Relaxed structures: BaTl on amorphous HfO2

The learned potential PET-MAD made the oxide and the electrode by melting and quenching. DFT then relaxed the atoms toward forces of 0.1 eV/Å.

A periodic stack of oxide and electrode (Ba13Hf42O84Tl13), relaxed in r2SCAN:
152
Lattice="10.5 0 0 0 10.5 0 0 0 25.9483" pbc="T T T"
O 4.724 9.44 0.044
O 5.391 3.766 0.176
Hf 0.794 4.254 0.157
O 0.665 9.194 0.353
O 9.191 0.52 0.499
Hf 1.026 0.695 0.496
O 6.602 5.916 0.47
O 7.28 9.112 0.553
Hf 4.544 5.789 0.703
O 3.115 7.487 0.669
O 9.325 7.482 0.767
Hf 7.629 4.163 0.924
Hf 3.763 2.759 1.191
Hf 0.932 7.324 1.246
O 5.354 1.161 1.407
Hf 7.491 7.386 1.543
O 1.76 3.005 1.67
O 9.564 3.398 1.738
Hf 4.034 9.057 1.948
O 2.476 10.319 1.891
O 0.81 5.443 1.961
Hf 8.862 1.467 2.289
O 4.236 4.615 2.283
O 5.419 7.393 2.33
O 0.294 0.849 2.423
O 7.186 2.787 2.521
O 7.654 5.4 2.67
O 0.068 8.114 3.086
O 3.903 2.316 3.217
O 2.606 8.056 3.206
Hf 0.597 3.794 3.278
O 7.628 0.288 3.361
Hf 5.736 1.32 3.528
O 7.897 7.986 3.514
Hf 1.12 9.843 3.498
O 4.886 9.916 3.575
O 9.325 2.453 4.05
Hf 7.965 4.009 4.305
Hf 4.05 4.096 4.254
O 2.213 4.893 4.252
O 9.829 5.032 4.288
Hf 6.241 7.032 4.385
Hf 9.576 7.014 4.521
O 1.144 2.518 4.806
O 6.035 3.205 4.805
O 4.575 5.986 4.783
Hf 2.63 6.9 4.822
O 10.091 10.378 4.774
O 2.42 10.318 4.964
Hf 8.014 9.801 5.177
O 7.527 5.835 5.285
O 0.813 7.123 5.548
O 6.198 8.545 5.625
Hf 4.466 9.825 5.623
O 6.353 0.55 5.654
Hf 2.54 1.633 5.863
Hf 9.88 1.797 5.974
O 8.906 8.15 6.028
O 3.415 8.159 6.097
O 3.721 3.257 6.158
O 8.651 3.368 6.262
Hf 5.436 2.157 6.579
O 8.71 0.368 6.776
O 4.044 0.618 7.217
O 1.031 1.332 7.158
Ba 0.544 9.129 7.257
Ba 8.246 5.375 7.862
Ba 6.976 9.921 8.673
Tl 6.292 2.997 9.305
Ba 3.104 1.289 9.73
Tl 9.299 0.065 11.177
Tl 8.217 7.549 11.214
Tl 4.875 8.948 11.284
Ba 5.261 5.563 11.622
Tl 6.345 1.234 11.684
Tl 1.679 4.339 12.092
Ba 1.248 8.008 12.139
Ba 8.743 3.697 12.349
Tl 1.134 1.222 12.605
Ba 4.071 1.797 14.086
Tl 4.012 8.726 14.294
Ba 7.584 9.493 14.255
Tl 3.155 5.56 14.533
Tl 6.445 5.871 15.087
Tl 0.738 3.153 15.329
Tl 0.793 10.312 15.328
Ba 0.002 6.541 16.795
Ba 3.918 3.571 17.524
Ba 4.157 8.137 17.711
Tl 7.169 6.114 17.938
Ba 9.576 2.559 18.571
O 1.636 7.998 18.642
O 0.946 0.633 19.109
O 3.446 5.387 19.23
O 3.962 1.773 19.409
O 0.137 5.872 19.475
O 9.085 8.657 19.466
Hf 0.554 9.293 19.702
O 7.631 1.174 20.111
O 1.1 3.097 20.133
Hf 1.934 6.483 20.127
O 5.956 3.668 20.25
Hf 5.159 5.546 20.281
Hf 2.237 1.481 20.427
Hf 8.964 6.561 20.447
O 3.809 7.731 20.466
Hf 5.675 1.599 20.619
O 5.811 9.954 20.697
Hf 8.06 9.744 20.814
O 2.132 9.906 21.059
O 7.095 5.789 21.238
O 0.665 7.792 21.224
O 9.925 10.085 21.543
Hf 4.152 9.311 21.606
Hf 7.694 3.873 21.717
O 2.01 5.191 21.721
O 4.04 0.998 21.833
O 7.702 8.046 21.778
Hf 0.433 3.812 21.906
O 4.668 5.791 22.204
O 9.512 5.497 22.264
O 1.633 2.063 22.417
O 6.496 2.316 22.386
O 9.226 2.817 22.773
Hf 0.885 9.195 22.81
Hf 6.482 6.796 23.027
O 5.144 8.469 23.163
O 6.954 4.711 23.532
Hf 2.935 5.355 23.542
O 2.333 7.378 23.474
O 3.922 3.441 23.572
O 2.812 9.892 23.606
Hf 3.145 1.511 23.657
O 0.978 4.488 23.904
O 10.152 8.085 23.888
Hf 5.839 3.155 24.171
Hf 9.655 6.116 24.208
O 0.086 0.091 24.262
O 7.874 10.465 24.301
O 5.126 1.204 24.405
Hf 9.171 1.625 24.39
O 7.894 7.173 24.381
Hf 3.702 8.268 24.637
O 4.593 6.406 24.651
O 7.453 2.365 25.441
Hf 9.159 9.135 25.357
O 0.211 2.373 25.453
O 0.771 6.303 25.506
O 9.129 4.725 25.587
Hf 6.301 0.291 25.726
O 2.777 1.535 25.676
O 2.922 4.616 25.841

A periodic stack of oxide and electrode (Ba13Hf42O84Tl13), relaxed in r2SCAN:
152
Lattice="10.5 0 0 0 10.5 0 0 0 25.7233" pbc="T T T"
Hf 8.116 4.592 0.24
Hf 2.989 9.151 0.212
Hf 5.603 1.885 0.322
Hf 8.102 9.417 0.286
O 1.739 0.448 0.537
Hf 5.199 6.904 0.55
O 9.612 8.12 0.687
O 4.256 0.181 0.97
O 6.887 0.479 1.163
O 1.307 5.561 1.267
O 6.605 8.43 1.304
O 6.773 5.69 1.35
O 2.362 3.21 1.534
O 1.518 8.229 1.504
O 10.211 2.315 1.635
O 3.962 5.515 1.609
O 4.137 8.207 1.862
O 4.644 2.391 2.042
O 9.215 4.875 1.986
O 9.065 10.211 2.043
Hf 2.69 1.186 2.227
Hf 8.296 1.554 2.414
Hf 0.611 3.993 2.453
Hf 5.597 9.861 2.474
Hf 2.649 6.886 2.692
Hf 10.323 8.694 2.684
Hf 4.237 4.055 3.036
O 1.212 10.304 3.033
Hf 7.593 5.693 3.244
O 3.878 0.01 3.533
O 6.646 1.038 3.494
O 8.781 7.363 3.507
O 2.462 4.867 3.657
O 1.677 2.19 3.808
O 5.508 5.454 3.756
O 0.908 7.154 3.81
O 7.899 3.985 4.129
O 9.138 1.526 4.358
O 0.091 4.26 4.419
O 3.627 7.587 4.416
O 6.063 9.238 4.417
O 9.818 9.479 4.598
Hf 0.567 0.585 4.752
O 4.074 3.113 4.837
O 7.122 6.678 5.318
Hf 3.862 9.52 5.327
Hf 6.792 0.568 5.411
Hf 8.383 8.279 5.404
Hf 2.042 3.473 5.468
Hf 0.258 6.058 5.465
Hf 5.168 6.595 5.522
Hf 8.952 3.229 5.582
O 2.079 10.257 5.872
O 0.456 2.239 6.149
O 4.987 0.672 6.244
O 7.078 2.432 6.282
O 1.817 5.332 6.348
O 9.731 7.423 6.511
Hf 5.014 2.966 6.609
O 9.445 4.821 6.617
O 7.69 9.747 6.594
O 5.015 4.977 6.683
O 4.741 8.2 6.707
O 3.056 2.91 7.162
Ba 1.557 1.108 8.334
Ba 3.206 5.403 8.691
Ba 5.98 9.46 8.722
Ba 9.16 5.937 8.851
Tl 1.879 8.313 10.116
Tl 9.366 9.223 10.656
Tl 0.915 3.651 10.791
Tl 9.02 1.798 11.105
Tl 6.02 6.391 11.108
Tl 1.786 0.518 11.726
Tl 2.885 5.698 12.191
Ba 5.675 3.064 12.311
Ba 9.688 6.141 13.133
Tl 7.334 9.128 13.364
Ba 3.754 8.834 13.496
Tl 0.03 9.504 13.922
Tl 8.363 1.47 14.103
Ba 1.282 2.765 14.186
Tl 6.208 6.163 14.25
Tl 3.139 5.518 15.133
Tl 8.424 4.054 15.66
Ba 5.405 3.949 17.489
Ba 8.049 7.221 17.661
Ba 8.852 1.199 17.795
Ba 0.387 4.278 18.053
Ba 2.785 6.994 18.228
O 1.19 0.745 18.34
O 4.678 1.87 18.769
O 0.133 7.893 18.906
O 3.021 9.514 19.249
O 2.265 3.21 19.294
Hf 2.902 1.313 19.432
O 7.107 0.638 19.516
Hf 0.912 9.645 19.529
O 9.148 5.614 19.606
O 6.586 8.452 19.726
O 6.828 3.397 19.765
O 9.655 2.813 19.933
O 4.271 5.282 19.859
O 9.651 10.478 20.081
Hf 4.703 9.246 20.339
O 1.483 5.728 20.405
Hf 5.69 6.541 20.407
Hf 5.788 1.819 20.519
Hf 10.361 6.887 20.728
Hf 8.308 4.2 20.759
Hf 7.832 9.792 20.834
Hf 2.794 4.297 20.871
O 1.586 0.558 21.037
O 3.738 2.119 21.28
Hf 10.294 1.64 21.424
O 0.997 8.509 21.396
O 8.749 8.036 21.465
O 6.014 10.474 21.665
O 6.772 5.414 21.82
O 1.28 3.272 22.101
O 3.74 9.04 22.074
O 6.067 7.876 22.239
O 8.646 0.643 22.268
O 9.553 5.719 22.299
O 6.44 2.726 22.395
O 9.133 3.144 22.417
O 3.779 4.202 22.673
Hf 1.936 9.688 22.761
Hf 7.745 7.027 22.992
Hf 2.885 2.26 23.297
Hf 5.383 9.539 23.438
O 0.91 0.948 23.453
Hf 5.645 4.379 23.515
Hf 0.024 4.391 23.617
Hf 7.894 1.866 23.708
O 3.491 0.304 23.765
O 1.583 5.625 24.234
O 7.491 8.625 24.222
O 6.287 0.666 24.365
O 7.092 5.703 24.385
O 1.566 8.616 24.459
O 1.491 3.141 24.724
O 4.143 2.897 24.82
O 9.356 3.127 24.834
O 6.733 3.269 24.915
O 4.586 5.502 24.892
O 4.644 8.427 24.941
O 9.661 5.703 25.011
O 9.031 0.581 25.074
Hf 0.268 1.561 25.448
Hf 2.836 4.703 25.628
Hf 0.726 7.003 25.584
